Relaxed structures from a DFT study of SiHN(CH3)2 adsorbed on Si-terminated TiSi(210) (axes b < c < a)

They can include metastable forms and reference structures, such as a clean host or a free molecule. Learned potentials proposed many of the starting structures, and made any amorphous part.

A slab (C2H7NSi33Ti32), relaxed in rev-vdW-DF2 with the first 36 atoms held:
75
Lattice="10.9641 0 0 -4.5495 8.8918 0 0 0 25" pbc="T T F"
Si -0.157 1.901 6
Si 4.657 3.206 6
Si -2.432 6.347 6
Si 2.382 7.652 6
Ti 2.087 3.151 6.142
Ti 6.984 4.295 6.142
Ti -0.188 7.597 6.142
Ti 4.709 8.741 6.142
Ti 1.447 0.019 6.636
Ti 6.344 1.162 6.636
Ti -0.828 4.465 6.636
Ti 4.069 5.608 6.636
Si 3.774 1.107 6.778
Si 8.588 2.413 6.778
Si 1.499 5.553 6.778
Si 6.313 6.859 6.778
Si 8.401 0.67 8.426
Si 2.251 1.975 8.426
Si 6.126 5.116 8.426
Si -0.024 6.421 8.426
Ti -0.319 1.92 8.568
Ti 4.578 3.064 8.568
Ti -2.594 6.366 8.568
Ti 2.303 7.51 8.568
Ti 7.73 3.234 9.062
Ti 1.663 4.377 9.062
Ti 5.455 7.68 9.062
Ti -0.612 8.823 9.062
Si 6.182 1.181 9.204
Si -0.907 4.322 9.204
Si 3.907 5.627 9.204
Si -3.182 8.768 9.204
Si -0.155 0.744 10.852
Si 3.72 3.885 10.852
Si -2.43 5.19 10.852
Si 1.445 8.331 10.852
Ti 8.23 0.706 11.022
Ti 2.168 1.821 11.042
Ti 5.956 5.139 11.043
Ti -0.102 6.274 11.035
Ti 5.326 2.001 11.516
Ti -0.752 3.135 11.513
Ti 3.046 6.446 11.5
Ti -3.015 7.576 11.5
Si 1.517 4.349 11.616
Si 5.35 7.588 11.62
Si -0.758 8.799 11.627
Si 7.623 3.128 11.671
Ti -2.536 5.14 13.338
Ti 1.308 8.371 13.346
Ti -0.226 0.63 13.391
Ti 3.589 3.934 13.352
Si 3.882 8.379 13.43
Si 1.315 2.749 13.512
Si 6.168 3.921 13.526
Si -0.972 7.187 13.518
Ti 0.711 5.33 13.748
Ti 2.927 0.836 13.775
Ti 5.599 6.356 13.758
Ti 7.877 1.918 13.977
Si -0.915 3.372 14.149
Si 5.213 1.842 14.189
Si 2.991 6.31 14.183
Si -3.209 7.636 14.191
Si 10.06 1.478 15.672
N 8.255 1.552 16.131
H 3.591 8.323 16.269
H 8.166 3.653 16.479
H 6.673 0.297 16.794
C 7.775 0.322 16.796
H -0.275 2.102 16.901
C 7.851 2.715 16.954
H 6.754 2.725 17.067
H 8.132 0.29 17.843
H 8.313 2.656 17.957

A slab (C2H7NSi33Ti32), relaxed in rev-vdW-DF2 with the first 36 atoms held:
75
Lattice="10.9641 0 0 -4.5495 8.8918 0 0 0 25" pbc="T T F"
Si -0.157 1.901 6
Si 4.657 3.206 6
Si -2.432 6.347 6
Si 2.382 7.652 6
Ti 2.087 3.151 6.142
Ti 6.984 4.295 6.142
Ti -0.188 7.597 6.142
Ti 4.709 8.741 6.142
Ti 1.447 0.019 6.636
Ti 6.344 1.162 6.636
Ti -0.828 4.465 6.636
Ti 4.069 5.608 6.636
Si 3.774 1.107 6.778
Si 8.588 2.413 6.778
Si 1.499 5.553 6.778
Si 6.313 6.859 6.778
Si 8.401 0.67 8.426
Si 2.251 1.975 8.426
Si 6.126 5.116 8.426
Si -0.024 6.421 8.426
Ti -0.319 1.92 8.568
Ti 4.578 3.064 8.568
Ti -2.594 6.366 8.568
Ti 2.303 7.51 8.568
Ti 7.73 3.234 9.062
Ti 1.663 4.377 9.062
Ti 5.455 7.68 9.062
Ti -0.612 8.823 9.062
Si 6.182 1.181 9.204
Si -0.907 4.322 9.204
Si 3.907 5.627 9.204
Si -3.182 8.768 9.204
Si -0.155 0.744 10.852
Si 3.72 3.885 10.852
Si -2.43 5.19 10.852
Si 1.445 8.331 10.852
Ti 8.231 0.694 11.034
Ti 2.175 1.816 11.023
Ti 5.957 5.138 11.037
Ti -0.101 6.271 11.04
Ti 5.319 1.999 11.511
Ti -0.745 3.144 11.502
Ti 3.041 6.441 11.512
Ti -3.017 7.597 11.513
Si 7.626 3.129 11.619
Si 1.521 4.346 11.611
Si 5.344 7.576 11.625
Si -0.757 8.809 11.668
Ti 3.6 3.916 13.344
Ti -2.446 5.026 13.344
Ti -0.203 0.614 13.389
Si 1.324 2.715 13.438
Ti 1.333 8.351 13.357
Si 6.196 3.904 13.512
Si -0.924 7.147 13.502
Si 3.905 8.348 13.525
Ti 7.882 1.897 13.765
Ti 0.67 5.243 13.762
Ti 5.552 6.313 13.757
Ti 2.935 0.806 13.968
Si -3.191 7.456 14.124
Si 5.266 1.828 14.181
Si -0.908 3.175 14.175
Si 2.952 6.272 14.201
Si 0.755 0.266 15.688
N 2.423 0.971 16.121
H 1.649 2.951 16.231
H -1.168 7.994 16.482
C 2.352 2.3 16.767
H 3.347 2.778 16.754
C 3.272 0.088 16.953
H -4.085 8.369 16.951
H 4.272 0.538 17.067
H 2.019 2.199 17.817
H -1.727 8.846 17.954

A slab (C2H7NSi33Ti32), relaxed in rev-vdW-DF2 with the first 36 atoms held:
75
Lattice="10.9641 0 0 -4.5495 8.8918 0 0 0 25" pbc="T T F"
Si -0.157 1.901 6
Si 4.657 3.206 6
Si -2.432 6.347 6
Si 2.382 7.652 6
Ti 2.087 3.151 6.142
Ti 6.984 4.295 6.142
Ti -0.188 7.597 6.142
Ti 4.709 8.741 6.142
Ti 1.447 0.019 6.636
Ti 6.344 1.162 6.636
Ti -0.828 4.465 6.636
Ti 4.069 5.608 6.636
Si 3.774 1.107 6.778
Si 8.588 2.413 6.778
Si 1.499 5.553 6.778
Si 6.313 6.859 6.778
Si 8.401 0.67 8.426
Si 2.251 1.975 8.426
Si 6.126 5.116 8.426
Si -0.024 6.421 8.426
Ti -0.319 1.92 8.568
Ti 4.578 3.064 8.568
Ti -2.594 6.366 8.568
Ti 2.303 7.51 8.568
Ti 7.73 3.234 9.062
Ti 1.663 4.377 9.062
Ti 5.455 7.68 9.062
Ti -0.612 8.823 9.062
Si 6.182 1.181 9.204
Si -0.907 4.322 9.204
Si 3.907 5.627 9.204
Si -3.182 8.768 9.204
Si -0.155 0.744 10.852
Si 3.72 3.885 10.852
Si -2.43 5.19 10.852
Si 1.445 8.331 10.852
Ti 8.226 0.695 11.031
Ti 2.172 1.823 11.041
Ti 5.957 5.14 11.033
Ti -0.102 6.264 11.033
Ti 5.323 2.002 11.513
Ti -0.749 3.143 11.512
Ti 3.047 6.443 11.509
Ti -3.024 7.587 11.511
Si 7.625 3.131 11.643
Si 1.52 4.346 11.624
Si 5.351 7.577 11.614
Si -0.761 8.794 11.623
Ti -0.205 0.624 13.352
Ti 3.588 3.946 13.353
Ti -2.483 5.082 13.355
Ti 1.309 8.352 13.367
Si 1.311 2.728 13.524
Si 6.19 3.946 13.503
Si -0.976 7.164 13.519
Si 3.925 8.355 13.453
Ti 2.918 0.806 13.774
Ti 7.871 1.909 13.85
Ti 0.669 5.274 13.767
Ti 5.582 6.356 13.769
Si 5.167 1.907 14.156
Si -0.923 3.196 14.192
Si 2.978 6.281 14.187
Si -3.213 7.619 14.196
Si 6.534 0.39 15.546
H 7.803 1.363 15.692
H 0.292 7.604 16.885
N 6.219 0.267 17.227
C 0.647 8.241 17.709
H 7.553 1.778 17.84
H -0.22 8.791 18.12
C 6.767 1.136 18.257
H 1.051 7.592 18.506
H 5.98 1.783 18.688
H 7.202 0.538 19.077

A slab (C2H7NSi33Ti32), relaxed in rev-vdW-DF2 with the first 36 atoms held:
75
Lattice="10.9641 0 0 -4.5495 8.8918 0 0 0 25" pbc="T T F"
Si -0.157 1.901 6
Si 4.657 3.206 6
Si -2.432 6.347 6
Si 2.382 7.652 6
Ti 2.087 3.151 6.142
Ti 6.984 4.295 6.142
Ti -0.188 7.597 6.142
Ti 4.709 8.741 6.142
Ti 1.447 0.019 6.636
Ti 6.344 1.162 6.636
Ti -0.828 4.465 6.636
Ti 4.069 5.608 6.636
Si 3.774 1.107 6.778
Si 8.588 2.413 6.778
Si 1.499 5.553 6.778
Si 6.313 6.859 6.778
Si 8.401 0.67 8.426
Si 2.251 1.975 8.426
Si 6.126 5.116 8.426
Si -0.024 6.421 8.426
Ti -0.319 1.92 8.568
Ti 4.578 3.064 8.568
Ti -2.594 6.366 8.568
Ti 2.303 7.51 8.568
Ti 7.73 3.234 9.062
Ti 1.663 4.377 9.062
Ti 5.455 7.68 9.062
Ti -0.612 8.823 9.062
Si 6.182 1.181 9.204
Si -0.907 4.322 9.204
Si 3.907 5.627 9.204
Si -3.182 8.768 9.204
Si -0.155 0.744 10.852
Si 3.72 3.885 10.852
Si -2.43 5.19 10.852
Si 1.445 8.331 10.852
Ti 8.231 0.691 11.035
Ti 2.167 1.832 11.038
Ti 5.955 5.142 11.036
Ti -0.114 6.268 11.055
Ti 5.322 2.003 11.51
Ti -0.74 3.137 11.474
Ti 3.048 6.445 11.504
Ti -3.008 7.586 11.509
Si 7.625 3.132 11.623
Si 5.352 7.58 11.622
Si -0.752 8.813 11.607
Si 1.512 4.364 11.667
Ti -0.216 0.632 13.339
Ti 1.325 8.36 13.345
Ti 3.6 3.899 13.352
Ti -2.487 5.056 13.425
Si 1.314 2.722 13.525
Si 6.173 3.905 13.522
Si -0.952 7.195 13.479
Si 3.914 8.351 13.514
Ti 2.942 0.82 13.766
Ti 7.843 1.877 13.754
Ti 5.601 6.342 13.764
Ti 0.668 5.275 13.947
Si -0.953 3.105 14.085
Si -3.223 7.666 14.142
Si 5.232 1.828 14.195
Si 2.998 6.269 14.168
Si -1.54 5.755 15.627
N 0.215 5.388 16.141
H 0.719 7.452 16.335
H -0.16 3.321 16.524
H -1.776 6.919 16.573
H 1.496 3.867 16.899
C 0.431 4.153 16.931
C 0.837 6.511 16.886
H 1.912 6.316 17.02
H 0.364 6.62 17.879
H 0.137 4.316 17.983

A slab (C2H7NSi33Ti32), relaxed in rev-vdW-DF2 with the first 36 atoms held:
75
Lattice="10.9641 0 0 -4.5495 8.8918 0 0 0 25" pbc="T T F"
Si -0.157 1.901 6
Si 4.657 3.206 6
Si -2.432 6.347 6
Si 2.382 7.652 6
Ti 2.087 3.151 6.142
Ti 6.984 4.295 6.142
Ti -0.188 7.597 6.142
Ti 4.709 8.741 6.142
Ti 1.447 0.019 6.636
Ti 6.344 1.162 6.636
Ti -0.828 4.465 6.636
Ti 4.069 5.608 6.636
Si 3.774 1.107 6.778
Si 8.588 2.413 6.778
Si 1.499 5.553 6.778
Si 6.313 6.859 6.778
Si 8.401 0.67 8.426
Si 2.251 1.975 8.426
Si 6.126 5.116 8.426
Si -0.024 6.421 8.426
Ti -0.319 1.92 8.568
Ti 4.578 3.064 8.568
Ti -2.594 6.366 8.568
Ti 2.303 7.51 8.568
Ti 7.73 3.234 9.062
Ti 1.663 4.377 9.062
Ti 5.455 7.68 9.062
Ti -0.612 8.823 9.062
Si 6.182 1.181 9.204
Si -0.907 4.322 9.204
Si 3.907 5.627 9.204
Si -3.182 8.768 9.204
Si -0.155 0.744 10.852
Si 3.72 3.885 10.852
Si -2.43 5.19 10.852
Si 1.445 8.331 10.852
Ti 8.23 0.689 11.034
Ti 5.96 5.136 11.028
Ti -0.094 6.259 11.038
Ti 2.169 1.827 11.056
Ti 5.315 2.003 11.506
Ti -0.742 3.143 11.511
Ti 3.05 6.444 11.485
Ti -3.026 7.59 11.497
Si 7.622 3.128 11.619
Si 5.348 7.577 11.615
Si -0.75 8.807 11.627
Si 1.516 4.358 11.686
Ti -2.5 5.036 13.345
Ti -0.195 0.61 13.35
Ti 3.606 3.87 13.356
Si -1.007 7.117 13.392
Ti 1.33 8.336 13.378
Si 6.177 3.894 13.515
Si 3.93 8.346 13.514
Si 1.309 2.714 13.553
Ti 5.601 6.326 13.743
Ti 2.936 0.801 13.796
Ti 7.86 1.885 13.76
Ti 0.636 5.274 13.987
Si 3.02 6.234 14.097
Si 5.238 1.823 14.189
Si -0.946 3.134 14.184
Si -3.22 7.597 14.175
Si 0.333 7.694 15.518
N 0.303 5.94 16.142
H -1.823 5.774 16.169
H -0.798 8.309 16.349
H 2.363 6.034 16.698
C -0.961 5.547 16.81
H -0.954 4.466 17.018
H 1.544 4.502 17.102
C 1.422 5.597 17.056
H -1.076 6.097 17.762
H 1.215 5.972 18.074
